Relaxed structures: K5Sr2As3

In K5Sr2As3, one As atom in 9 (12-fold site) was replaced by Se, Sn or Te. All runs used one cell of 30 atoms, in which the atoms and the lattice relaxed.

K5Sr2As3 (Fmmm), relaxed in PBE (VASP):
{"group": "Fmmm", "cell": {"a": 7.734, "b": 7.735, "c": 24.669}, "sites": [["As", "4a", 0, 0, 0], ["As", "8i", 0, 0, 0.316], ["K", "4b", 0, 0, 0.5], ["K", "16j", 0.25, 0.25, 0.0945], ["Sr", "8f", 0.25, 0.25, 0.25]]}

Se substituting for As (12-fold site) in K5Sr2As3 (Fmmm), 1 in 9, relaxed in PBE (VASP):
{"group": "Fmmm", "cell": {"a": 7.716, "b": 23.178, "c": 24.899}, "sites": [["As", "8h", 0, 0.1648, 0.5], ["As", "8i", 0, 0, 0.318], ["As", "16m", 0, 0.1664, 0.1837], ["K", "4b", 0, 0, 0.5], ["K", "8h", 0, 0.1778, 0], ["K", "16j", 0.25, 0.25, 0.0989], ["K", "32p", 0.2496, 0.085, 0.4045], ["Se", "4a", 0, 0, 0], ["Sr", "8f", 0.25, 0.25, 0.25], ["Sr", "16k", 0.25, 0.0829, 0.25]]}

Sn substituting for As (12-fold site) in K5Sr2As3 (Fmmm), 1 in 9, spin-polarized, relaxed in PBE (VASP):
{"group": "Fmmm", "cell": {"a": 7.762, "b": 23.272, "c": 25.302}, "sites": [["As", "8h", 0, 0.1685, 0.5], ["As", "8i", 0, 0, 0.3138], ["As", "16m", 0, 0.1672, 0.1855], ["K", "4b", 0, 0, 0.5], ["K", "8h", 0, 0.172, 0], ["K", "16j", 0.25, 0.25, 0.0971], ["K", "32p", 0.2441, 0.0856, 0.4012], ["Sn", "4a", 0, 0, 0], ["Sr", "8f", 0.25, 0.25, 0.25], ["Sr", "16k", 0.25, 0.0832, 0.25]]}

Te substituting for As (12-fold site) in K5Sr2As3 (Fmmm), 1 in 9, relaxed in PBE (VASP):
{"group": "Fmmm", "cell": {"a": 7.748, "b": 23.239, "c": 25.101}, "sites": [["As", "8h", 0, 0.1652, 0.5], ["As", "8i", 0, 0, 0.3168], ["As", "16m", 0, 0.1665, 0.1843], ["K", "4b", 0, 0, 0.5], ["K", "8h", 0, 0.1754, 0], ["K", "16j", 0.25, 0.25, 0.0982], ["K", "32p", 0.2435, 0.087, 0.402], ["Sr", "8f", 0.25, 0.25, 0.25], ["Sr", "16k", 0.25, 0.0831, 0.25], ["Te", "4a", 0, 0, 0]]}
